Relaxed surfaces of ZnGeO3 (Pnma)

Miller indices refer to the conventional cell with roughly a = 5.1 Å, b = 7.3 Å, c = 5.0 Å. A slab's termination, or an adsorbate's site, needn't be the most stable one. Unless it was free, the lattice is the bulk crystal's, which may come from another functional.

A (120) slab (12 Ge, 36 O and 12 Zn atoms), relaxed in RPBE with the first 22 atoms held:
60
Lattice="5.1184 0 0 0 12.7929 0 0 0 22.6757" pbc="T T F"
O 1.617 5.648 9.626
O 4.176 4.614 10.01
O 3.142 9.12 10.392
O 1.617 11.505 10.369
Zn 5.103 2.829 10.468
Ge 0 6.179 10.578
Ge 0 12.575 10.578
Zn 0.015 9.529 10.688
O 3.502 0.853 10.787
O 1.977 3.238 10.764
O 0.942 7.744 11.146
O 3.502 6.71 11.53
O 0.942 0.808 11.889
O 4.536 11.216 11.911
Zn 2.574 4.925 11.988
Ge 2.559 1.878 12.098
Ge 2.559 8.275 12.098
Zn 2.544 11.625 12.208
O 4.176 2.948 12.307
O 0.583 5.334 12.284
O 1.617 9.84 12.666
O 4.176 8.806 13.05
O 0.345 7.068 6.422
O 4.855 0.656 6.57
Zn 4.951 5.303 7.119
O 3.067 5.015 7.426
Zn 0.03 11.659 7.361
O 4.078 9.726 7.494
Ge 5.114 8.262 7.632
Ge 4.953 1.981 7.686
O 0.732 3.527 7.668
O 2.002 11.668 7.757
O 3.283 2.356 8.364
O 1.494 8.924 8.483
Zn 2.502 0.544 8.932
Ge 2.632 4.137 8.9
Ge 2.649 10.446 8.95
O 4.481 7.172 8.996
Zn 2.529 7.329 9.207
O 4.224 11.585 9.238
O 0.566 1.197 9.264
O 3.126 0.464 13.412
O 1.665 2.869 13.438
Zn 5.088 7.124 13.469
Zn 5.061 1.117 13.744
Ge 0.09 4.007 13.726
O 1.922 7.282 13.68
Ge 0.073 10.317 13.776
O 4.053 5.53 14.193
O 0.724 12.098 14.312
O 4.561 2.786 14.919
Ge 2.555 6.192 15.044
O 3.291 10.927 15.008
Ge 2.394 12.473 14.99
O 1.519 4.728 15.182
Zn 2.589 2.795 15.314
O 0.507 9.439 15.25
Zn 2.392 9.15 15.557
O 2.295 1.005 16.105
O 2.904 7.386 16.253

A (120) slab with H added as an adsorbate (12 Ge, 1 H, 36 O and 12 Zn atoms), relaxed in RPBE with the first 39 atoms held:
61
Lattice="5.1184 0 0 0 12.7929 0 0 0 22.6757" pbc="T T F"
O 0.345 7.068 5.172
O 4.855 0.656 5.32
Zn 4.951 5.303 5.869
Zn 0.03 11.659 6.111
O 3.067 5.015 6.176
O 4.078 9.726 6.244
Ge 4.953 1.981 6.436
O 0.732 3.527 6.418
Ge 5.114 8.262 6.382
O 2.002 11.668 6.507
O 3.283 2.356 7.114
O 1.494 8.924 7.233
Ge 2.632 4.137 7.65
Zn 2.502 0.544 7.682
O 4.481 7.172 7.746
Ge 2.649 10.446 7.7
O 0.566 1.197 8.014
Zn 2.529 7.329 7.957
O 4.224 11.585 7.988
O 1.617 5.648 8.376
O 4.176 4.614 8.76
O 3.142 9.12 9.142
O 1.617 11.505 9.119
Zn 5.103 2.829 9.218
Ge 0 6.179 9.328
Ge 0 12.575 9.328
Zn 0.015 9.529 9.438
O 3.502 0.853 9.537
O 1.977 3.238 9.514
O 0.942 7.744 9.896
O 3.502 6.71 10.28
O 0.942 0.808 10.639
Zn 2.574 4.925 10.738
O 4.536 11.216 10.661
Ge 2.559 1.878 10.848
Ge 2.559 8.275 10.848
O 0.583 5.334 11.034
Zn 2.544 11.625 10.958
O 4.176 2.948 11.057
O 1.605 9.891 11.495
O 4.078 8.811 12.006
Zn 5.031 7.043 12.131
O 3.157 0.428 12.174
O 1.641 2.8 12.236
Zn 5.094 1.138 12.495
Ge 0.056 3.969 12.487
O 1.838 7.359 12.511
Ge 0.018 10.432 12.453
O 3.915 5.464 12.829
O 0.754 12.109 13.132
O 4.527 2.762 13.697
Ge 2.5 6.149 13.795
O 3.4 10.915 13.756
Ge 2.459 12.484 13.752
O 1.436 4.717 13.976
Zn 2.626 9.038 14.037
Zn 2.569 2.773 14.103
O 0.622 9.538 14.074
H 0.3 10.061 14.83
O 2.37 0.964 14.923
O 2.985 7.35 14.967

A (120) slab with H added as an adsorbate (12 Ge, 1 H, 36 O and 12 Zn atoms), relaxed in RPBE with the first 39 atoms held:
61
Lattice="5.1184 0 0 0 12.7929 0 0 0 22.6757" pbc="T T F"
O 0.345 7.068 5.172
O 4.855 0.656 5.32
Zn 4.951 5.303 5.869
Zn 0.03 11.659 6.111
O 3.067 5.015 6.176
O 4.078 9.726 6.244
Ge 4.953 1.981 6.436
O 0.732 3.527 6.418
Ge 5.114 8.262 6.382
O 2.002 11.668 6.507
O 3.283 2.356 7.114
O 1.494 8.924 7.233
Ge 2.632 4.137 7.65
Zn 2.502 0.544 7.682
O 4.481 7.172 7.746
Ge 2.649 10.446 7.7
O 0.566 1.197 8.014
Zn 2.529 7.329 7.957
O 4.224 11.585 7.988
O 1.617 5.648 8.376
O 4.176 4.614 8.76
O 3.142 9.12 9.142
O 1.617 11.505 9.119
Zn 5.103 2.829 9.218
Ge 0 6.179 9.328
Ge 0 12.575 9.328
Zn 0.015 9.529 9.438
O 3.502 0.853 9.537
O 1.977 3.238 9.514
O 0.942 7.744 9.896
O 3.502 6.71 10.28
O 0.942 0.808 10.639
Zn 2.574 4.925 10.738
O 4.536 11.216 10.661
Ge 2.559 1.878 10.848
Ge 2.559 8.275 10.848
O 0.583 5.334 11.034
Zn 2.544 11.625 10.958
O 4.176 2.948 11.057
O 1.695 9.909 11.527
O 4.151 8.83 11.765
Zn 5.037 7.093 12.124
O 1.646 2.812 12.223
O 3.094 0.31 12.311
Ge 0.106 10.343 12.361
Zn 5.007 1.177 12.475
Ge 0.098 4.024 12.526
O 1.853 7.397 12.498
O 4.013 5.613 13.02
O 0.611 12.159 13.133
O 4.507 2.815 13.692
Ge 2.483 6.237 13.813
O 1.474 4.742 13.921
Ge 2.204 12.612 13.894
O 0.107 9.704 14.044
Zn 2.558 2.885 14.106
Zn 1.79 9.013 14.596
H 3.776 10.838 14.61
O 2.796 10.983 14.556
O 2.156 1.166 14.972
O 2.586 7.371 15.15

A (120) slab (12 Ge, 36 O and 12 Zn atoms), relaxed in RPBE with the first 39 atoms held:
60
Lattice="5.1184 0 0 0 12.7929 0 0 0 22.6757" pbc="T T F"
O 0.345 7.068 5.172
O 4.855 0.656 5.32
Zn 4.951 5.303 5.869
Zn 0.03 11.659 6.111
O 3.067 5.015 6.176
O 4.078 9.726 6.244
Ge 4.953 1.981 6.436
O 0.732 3.527 6.418
Ge 5.114 8.262 6.382
O 2.002 11.668 6.507
O 3.283 2.356 7.114
O 1.494 8.924 7.233
Ge 2.632 4.137 7.65
Zn 2.502 0.544 7.682
O 4.481 7.172 7.746
Ge 2.649 10.446 7.7
O 0.566 1.197 8.014
Zn 2.529 7.329 7.957
O 4.224 11.585 7.988
O 1.617 5.648 8.376
O 4.176 4.614 8.76
O 3.142 9.12 9.142
O 1.617 11.505 9.119
Zn 5.103 2.829 9.218
Ge 0 6.179 9.328
Ge 0 12.575 9.328
Zn 0.015 9.529 9.438
O 3.502 0.853 9.537
O 1.977 3.238 9.514
O 0.942 7.744 9.896
O 3.502 6.71 10.28
O 0.942 0.808 10.639
Zn 2.574 4.925 10.738
O 4.536 11.216 10.661
Ge 2.559 1.878 10.848
Ge 2.559 8.275 10.848
O 0.583 5.334 11.034
Zn 2.544 11.625 10.958
O 4.176 2.948 11.057
O 1.592 9.875 11.365
O 4.089 8.827 11.841
O 3.123 0.47 12.161
O 1.656 2.865 12.19
Zn 5.06 7.158 12.22
O 1.891 7.294 12.419
Zn 5.058 1.145 12.488
Ge 0.092 4.029 12.481
Ge 0.067 10.349 12.499
O 4.031 5.548 12.929
O 0.709 12.119 13.065
O 4.553 2.81 13.671
Ge 2.382 12.49 13.739
Ge 2.534 6.209 13.779
O 3.278 10.946 13.756
O 1.496 4.745 13.915
O 0.502 9.443 13.955
Zn 2.587 2.8 14.057
Zn 2.391 9.167 14.277
O 2.289 1.019 14.858
O 2.884 7.402 14.989

A (140) slab (20 Ge, 60 O and 20 Zn atoms), relaxed in RPBE with the first 40 atoms held:
100
Lattice="5.1184 0 0 0 22.032 0 0 0 22.1113" pbc="T T F"
O 4.176 6.795 9.618
O 4.536 13.665 9.624
O 3.502 20.558 9.638
Zn 2.574 2.771 9.668
Ge 0 8.456 9.732
Ge 0 19.472 9.732
O 0.583 3.246 9.84
O 0.942 10.116 9.846
Zn 2.544 14.14 9.796
O 1.617 18.386 9.826
O 4.176 0.96 10.52
O 3.502 9.229 10.5
O 3.142 16.099 10.506
Zn 5.103 5.205 10.55
Ge 2.559 10.89 10.614
Ge 2.559 21.906 10.614
O 1.977 5.68 10.723
O 1.617 12.55 10.728
Zn 0.015 16.574 10.678
O 0.942 20.82 10.709
O 3.502 3.394 11.403
Zn 2.574 7.639 11.433
O 4.176 11.663 11.383
O 4.536 18.533 11.389
Ge 0 2.308 11.497
Ge 0 13.324 11.497
O 1.617 1.221 11.591
O 0.583 8.114 11.605
O 0.942 14.984 11.611
Zn 2.544 19.008 11.561
O 4.176 5.828 12.285
Zn 5.103 10.073 12.315
O 3.502 14.097 12.266
O 3.142 20.967 12.271
Ge 2.559 4.742 12.38
Ge 2.559 15.758 12.38
Zn 0.015 21.442 12.444
O 0.942 3.655 12.474
O 1.977 10.548 12.488
O 1.617 17.418 12.494
O 2.522 21.698 6.387
O 1.832 10.437 6.729
O 4.362 12.373 6.9
O 4.479 15.211 6.949
O 1.442 2.615 6.974
O 3.137 6.617 7.016
O 2.026 17.964 7.152
Zn 2.026 19.953 7.179
Ge 2.455 1.153 7.274
Zn 0.381 16.818 7.268
Ge 2.681 11.848 7.401
Zn 5.031 6.782 7.459
Zn 2.648 8.695 7.508
O 4.175 1.739 7.675
O 1.711 13.324 7.677
O 0.898 5.092 7.878
O 4.597 8.851 7.889
Ge 5.08 13.856 7.866
Ge 0.078 3.398 8.033
Zn 0.124 10.723 8.065
O 0.371 20.336 8.122
O 3.508 4.206 8.565
Ge 2.583 5.93 8.649
O 1.51 15.773 8.677
Zn 4.984 0.093 8.788
O 1.518 7.556 8.773
Ge 2.583 17.224 8.835
O 4.33 17.806 8.772
O 3.314 11.234 8.925
O 1.896 0.847 9.023
O 4.456 1.334 13.088
O 0.754 12.979 13.186
Zn 2.424 2.089 13.323
O 1.77 6.408 13.34
Ge 0.024 6.99 13.276
O 4.077 16.657 13.339
O 4.069 8.44 13.434
Ge 0.024 18.283 13.462
O 0.949 20.007 13.547
O 2.93 3.877 13.989
Zn 2.683 13.491 14.047
Ge 2.638 20.816 14.078
Ge 2.52 10.358 14.245
O 2.038 15.362 14.222
O 3.457 19.122 14.233
O 1.616 0.442 14.436
O 4.27 10.889 14.435
Zn 0.088 15.518 14.603
Ge 0.122 12.365 14.71
Zn 2.471 17.432 14.652
Ge 5.014 1.028 14.837
Zn 2.94 7.395 14.843
Zn 4.586 4.261 14.932
O 4.585 6.249 14.959
O 0.578 17.597 15.096
O 4.001 21.598 15.138
O 1.92 9.002 15.162
O 1.803 11.841 15.212
O 4.392 13.777 15.382
O 5.081 2.516 15.725

A (140) slab (20 Ge, 60 O and 20 Zn atoms), relaxed in RPBE with the first 60 atoms held:
100
Lattice="5.1184 0 0 0 22.032 0 0 0 22.1113" pbc="T T F"
O 2.522 21.698 5.137
O 1.832 10.437 5.479
O 4.362 12.373 5.65
O 1.442 2.615 5.724
O 4.479 15.211 5.699
O 3.137 6.617 5.766
O 2.026 17.964 5.902
Zn 2.026 19.953 5.929
Ge 2.455 1.153 6.024
Zn 0.381 16.818 6.018
Zn 5.031 6.782 6.209
Ge 2.681 11.848 6.151
Zn 2.648 8.695 6.258
O 4.175 1.739 6.425
O 1.711 13.324 6.427
O 0.898 5.092 6.628
O 4.597 8.851 6.639
Ge 5.08 13.856 6.616
Ge 0.078 3.398 6.783
Zn 0.124 10.723 6.815
O 0.371 20.336 6.872
O 3.508 4.206 7.315
Ge 2.583 5.93 7.399
O 1.51 15.773 7.427
Zn 4.984 0.093 7.538
O 1.518 7.556 7.523
O 4.33 17.806 7.522
Ge 2.583 17.224 7.585
O 3.314 11.234 7.675
O 1.896 0.847 7.773
Zn 2.574 2.771 8.418
O 4.176 6.795 8.368
O 4.536 13.665 8.374
O 3.502 20.558 8.388
Ge 0 8.456 8.482
Zn 2.544 14.14 8.546
Ge 0 19.472 8.482
O 0.583 3.246 8.59
O 0.942 10.116 8.596
O 1.617 18.386 8.576
O 4.176 0.96 9.27
Zn 5.103 5.205 9.3
O 3.502 9.229 9.25
O 3.142 16.099 9.256
Ge 2.559 10.89 9.364
Zn 0.015 16.574 9.428
Ge 2.559 21.906 9.364
O 1.977 5.68 9.473
O 1.617 12.55 9.478
O 0.942 20.82 9.459
O 4.176 11.663 10.133
O 4.536 18.533 10.139
Ge 0 2.308 10.247
O 3.502 3.394 10.153
Zn 2.574 7.639 10.183
Ge 0 13.324 10.247
O 1.617 1.221 10.341
Zn 2.544 19.008 10.311
O 0.583 8.114 10.355
O 0.942 14.984 10.361
O 4.103 5.855 10.935
Zn 4.99 9.974 11.102
O 3.541 14.141 11.078
Ge 2.543 15.772 11.075
O 3.148 20.991 11.057
Zn 0.024 21.414 11.096
O 0.883 3.632 11.226
Ge 2.524 4.735 11.174
O 1.613 17.522 11.279
O 1.882 10.328 11.5
O 4.463 1.309 11.836
O 0.768 12.93 11.939
Ge 0.001 6.908 12.022
Zn 2.444 2.05 12.067
O 1.753 6.373 12.103
O 4.066 16.69 12.058
Ge 0.01 18.318 12.245
O 4.125 8.387 12.259
O 0.929 20.037 12.316
O 2.903 3.842 12.748
Zn 2.639 13.518 12.822
O 1.999 15.394 12.921
Ge 2.635 20.826 12.852
O 3.447 19.131 13.009
O 1.629 0.443 13.207
Ge 2.426 10.354 13.215
O 4.179 10.927 13.239
Zn 0.051 15.546 13.334
Zn 2.45 17.436 13.386
Ge 0.067 12.376 13.471
Ge 5.017 0.994 13.582
Zn 4.564 4.187 13.714
O 4.554 6.156 13.683
Zn 2.987 7.405 13.682
O 0.555 17.6 13.863
O 3.992 21.591 13.922
O 1.701 11.867 14.095
O 4.343 13.814 14.097
O 2.043 8.978 14.217
O 5.069 2.472 14.491

A (140) slab with H added as an adsorbate (20 Ge, 1 H, 60 O and 20 Zn atoms), relaxed in RPBE with the first 60 atoms held:
101
Lattice="5.1184 0 0 0 22.032 0 0 0 22.1113" pbc="T T F"
O 2.522 21.698 5.137
O 1.832 10.437 5.479
O 4.362 12.373 5.65
O 1.442 2.615 5.724
O 4.479 15.211 5.699
O 3.137 6.617 5.766
O 2.026 17.964 5.902
Zn 2.026 19.953 5.929
Ge 2.455 1.153 6.024
Zn 0.381 16.818 6.018
Zn 5.031 6.782 6.209
Ge 2.681 11.848 6.151
Zn 2.648 8.695 6.258
O 4.175 1.739 6.425
O 1.711 13.324 6.427
O 0.898 5.092 6.628
O 4.597 8.851 6.639
Ge 5.08 13.856 6.616
Ge 0.078 3.398 6.783
Zn 0.124 10.723 6.815
O 0.371 20.336 6.872
O 3.508 4.206 7.315
Ge 2.583 5.93 7.399
O 1.51 15.773 7.427
Zn 4.984 0.093 7.538
O 1.518 7.556 7.523
O 4.33 17.806 7.522
Ge 2.583 17.224 7.585
O 3.314 11.234 7.675
O 1.896 0.847 7.773
Zn 2.574 2.771 8.418
O 4.176 6.795 8.368
O 4.536 13.665 8.374
O 3.502 20.558 8.388
Ge 0 8.456 8.482
Zn 2.544 14.14 8.546
Ge 0 19.472 8.482
O 0.583 3.246 8.59
O 0.942 10.116 8.596
O 1.617 18.386 8.576
O 4.176 0.96 9.27
Zn 5.103 5.205 9.3
O 3.502 9.229 9.25
O 3.142 16.099 9.256
Ge 2.559 10.89 9.364
Zn 0.015 16.574 9.428
Ge 2.559 21.906 9.364
O 1.977 5.68 9.473
O 1.617 12.55 9.478
O 0.942 20.82 9.459
O 4.176 11.663 10.133
O 4.536 18.533 10.139
Ge 0 2.308 10.247
O 3.502 3.394 10.153
Zn 2.574 7.639 10.183
Ge 0 13.324 10.247
O 1.617 1.221 10.341
Zn 2.544 19.008 10.311
O 0.583 8.114 10.355
O 0.942 14.984 10.361
O 4.104 5.945 10.963
O 3.508 14.093 11.007
Ge 2.597 15.779 11.078
O 3.165 20.999 11.06
Zn 0.038 21.437 11.101
O 0.884 3.654 11.222
Ge 2.516 4.762 11.183
Zn 5.029 9.883 11.153
O 1.654 17.464 11.302
Zn 2.545 12.479 11.657
O 4.469 1.333 11.851
O 1.757 10.387 11.859
O 0.624 12.918 12.048
Zn 2.456 2.075 12.056
O 1.801 6.4 12.059
Ge 0.067 6.892 12.083
O 4.093 16.651 12.082
Ge 0.003 18.352 12.215
O 0.965 20.017 12.273
O 4.474 8.498 12.548
O 2.915 3.871 12.75
Ge 2.661 20.871 12.871
O 2.059 15.371 13.009
O 3.505 19.155 13.008
O 1.645 0.488 13.205
O 3.485 11.673 13.299
Zn 2.483 17.543 13.372
H 2.694 14.784 13.48
Ge 5.036 1.027 13.601
Ge 2.103 10.452 13.645
Zn 0.098 15.728 13.602
Ge 4.975 12.637 13.674
Zn 4.543 4.185 13.758
O 4.64 6.16 13.76
O 0.599 17.645 13.861
O 4.032 21.611 13.939
Zn 3.404 7.635 14.039
O 4.461 14.153 14.379
O 5.07 2.496 14.531
O 0.953 11.533 14.541
O 2.326 9.049 14.642

A (140) slab with H added as an adsorbate (20 Ge, 1 H, 60 O and 20 Zn atoms), relaxed in RPBE with the first 60 atoms held:
101
Lattice="5.1184 0 0 0 22.032 0 0 0 22.1113" pbc="T T F"
O 2.522 21.698 5.137
O 1.832 10.437 5.479
O 4.362 12.373 5.65
O 1.442 2.615 5.724
O 4.479 15.211 5.699
O 3.137 6.617 5.766
O 2.026 17.964 5.902
Zn 2.026 19.953 5.929
Ge 2.455 1.153 6.024
Zn 0.381 16.818 6.018
Zn 5.031 6.782 6.209
Ge 2.681 11.848 6.151
Zn 2.648 8.695 6.258
O 4.175 1.739 6.425
O 1.711 13.324 6.427
O 0.898 5.092 6.628
O 4.597 8.851 6.639
Ge 5.08 13.856 6.616
Ge 0.078 3.398 6.783
Zn 0.124 10.723 6.815
O 0.371 20.336 6.872
O 3.508 4.206 7.315
Ge 2.583 5.93 7.399
O 1.51 15.773 7.427
Zn 4.984 0.093 7.538
O 1.518 7.556 7.523
O 4.33 17.806 7.522
Ge 2.583 17.224 7.585
O 3.314 11.234 7.675
O 1.896 0.847 7.773
Zn 2.574 2.771 8.418
O 4.176 6.795 8.368
O 4.536 13.665 8.374
O 3.502 20.558 8.388
Ge 0 8.456 8.482
Zn 2.544 14.14 8.546
Ge 0 19.472 8.482
O 0.583 3.246 8.59
O 0.942 10.116 8.596
O 1.617 18.386 8.576
O 4.176 0.96 9.27
Zn 5.103 5.205 9.3
O 3.502 9.229 9.25
O 3.142 16.099 9.256
Ge 2.559 10.89 9.364
Zn 0.015 16.574 9.428
Ge 2.559 21.906 9.364
O 1.977 5.68 9.473
O 1.617 12.55 9.478
O 0.942 20.82 9.459
O 4.176 11.663 10.133
O 4.536 18.533 10.139
Ge 0 2.308 10.247
O 3.502 3.394 10.153
Zn 2.574 7.639 10.183
Ge 0 13.324 10.247
O 1.617 1.221 10.341
Zn 2.544 19.008 10.311
O 0.583 8.114 10.355
O 0.942 14.984 10.361
O 4.005 6.098 10.949
Zn 0.08 10.148 10.852
O 3.575 14.116 11.018
Ge 2.49 4.739 11.112
Ge 2.568 15.799 11.102
O 3.169 21.015 11.075
Zn 0.039 21.387 11.116
O 0.817 3.747 11.207
O 2.046 10.272 11.272
O 1.634 17.517 11.292
O 4.481 1.374 11.844
Ge 5.099 7.126 11.997
Zn 2.502 2.045 12.084
O 1.683 6.456 12.143
O 0.649 12.624 12.149
O 4.073 16.7 12.124
Ge 0.049 18.341 12.276
O 0.972 20.046 12.333
O 4.403 8.952 12.362
Zn 2.486 13.312 12.47
O 2.899 3.937 12.713
Ge 2.895 9.915 12.832
O 2.019 15.248 12.842
Ge 2.687 20.849 12.9
O 3.523 19.158 13.064
O 1.675 0.529 13.217
O 3.371 11.619 13.36
Zn 0.139 15.629 13.449
Zn 2.536 17.449 13.398
Zn 4.676 4.24 13.477
Ge 5.075 1.069 13.597
O 4.532 6.33 13.624
Zn 2.763 7.114 13.742
Ge 4.928 12.534 13.75
O 0.661 17.594 13.881
O 2.08 8.886 13.982
O 4.06 21.671 13.952
O 4.438 14.099 14.331
O 0.01 2.608 14.423
O 0.697 11.504 14.905
H 0.967 12.042 15.669

A (140) slab (20 Ge, 60 O and 20 Zn atoms), relaxed in RPBE with the first 60 atoms held:
100
Lattice="5.1184 0 0 0 22.032 0 0 0 22.1113" pbc="T T F"
O 2.522 21.698 5.137
O 1.832 10.437 5.479
O 4.362 12.373 5.65
O 1.442 2.615 5.724
O 4.479 15.211 5.699
O 3.137 6.617 5.766
O 2.026 17.964 5.902
Zn 2.026 19.953 5.929
Ge 2.455 1.153 6.024
Zn 0.381 16.818 6.018
Zn 5.031 6.782 6.209
Ge 2.681 11.848 6.151
Zn 2.648 8.695 6.258
O 4.175 1.739 6.425
O 1.711 13.324 6.427
O 0.898 5.092 6.628
O 4.597 8.851 6.639
Ge 5.08 13.856 6.616
Ge 0.078 3.398 6.783
Zn 0.124 10.723 6.815
O 0.371 20.336 6.872
O 3.508 4.206 7.315
Ge 2.583 5.93 7.399
O 1.51 15.773 7.427
Zn 4.984 0.093 7.538
O 1.518 7.556 7.523
O 4.33 17.806 7.522
Ge 2.583 17.224 7.585
O 3.314 11.234 7.675
O 1.896 0.847 7.773
Zn 2.574 2.771 8.418
O 4.176 6.795 8.368
O 4.536 13.665 8.374
O 3.502 20.558 8.388
Ge 0 8.456 8.482
Zn 2.544 14.14 8.546
Ge 0 19.472 8.482
O 0.583 3.246 8.59
O 0.942 10.116 8.596
O 1.617 18.386 8.576
O 4.176 0.96 9.27
Zn 5.103 5.205 9.3
O 3.502 9.229 9.25
O 3.142 16.099 9.256
Ge 2.559 10.89 9.364
Zn 0.015 16.574 9.428
Ge 2.559 21.906 9.364
O 1.977 5.68 9.473
O 1.617 12.55 9.478
O 0.942 20.82 9.459
O 4.176 11.663 10.133
O 4.536 18.533 10.139
Ge 0 2.308 10.247
O 3.502 3.394 10.153
Zn 2.574 7.639 10.183
Ge 0 13.324 10.247
O 1.617 1.221 10.341
Zn 2.544 19.008 10.311
O 0.583 8.114 10.355
O 0.942 14.984 10.361
O 4.131 5.931 10.956
O 3.538 14.151 10.951
Zn 5.039 9.982 11.083
Ge 2.568 15.81 11.078
O 3.164 20.996 11.055
Zn 0.039 21.422 11.101
O 0.897 3.628 11.237
Ge 2.537 4.777 11.191
O 1.644 17.528 11.283
O 1.873 10.245 11.645
O 4.468 1.316 11.838
O 1.828 6.397 12.012
Ge 0.103 6.94 12.03
O 0.563 12.817 12.049
Zn 2.451 2.084 12.056
O 4.129 16.715 12.12
Ge 0.057 18.332 12.271
O 0.966 20.041 12.312
Zn 2.433 13.375 12.397
O 4.561 8.545 12.529
O 2.938 3.873 12.75
O 2.082 15.316 12.843
Ge 2.669 20.842 12.856
O 3.502 19.155 13.021
O 1.65 0.456 13.198
Ge 2.096 10.413 13.422
Zn 2.552 17.427 13.383
O 3.238 11.918 13.457
Zn 0.193 15.646 13.525
Ge 5.041 1.011 13.58
Zn 4.597 4.204 13.71
O 4.702 6.178 13.719
Ge 4.932 12.549 13.699
O 0.676 17.634 13.887
O 4.016 21.61 13.93
Zn 3.551 7.698 14.061
O 0.715 11.167 14.325
O 5.102 2.489 14.488
O 2.418 9.09 14.514
O 4.794 14.079 14.509
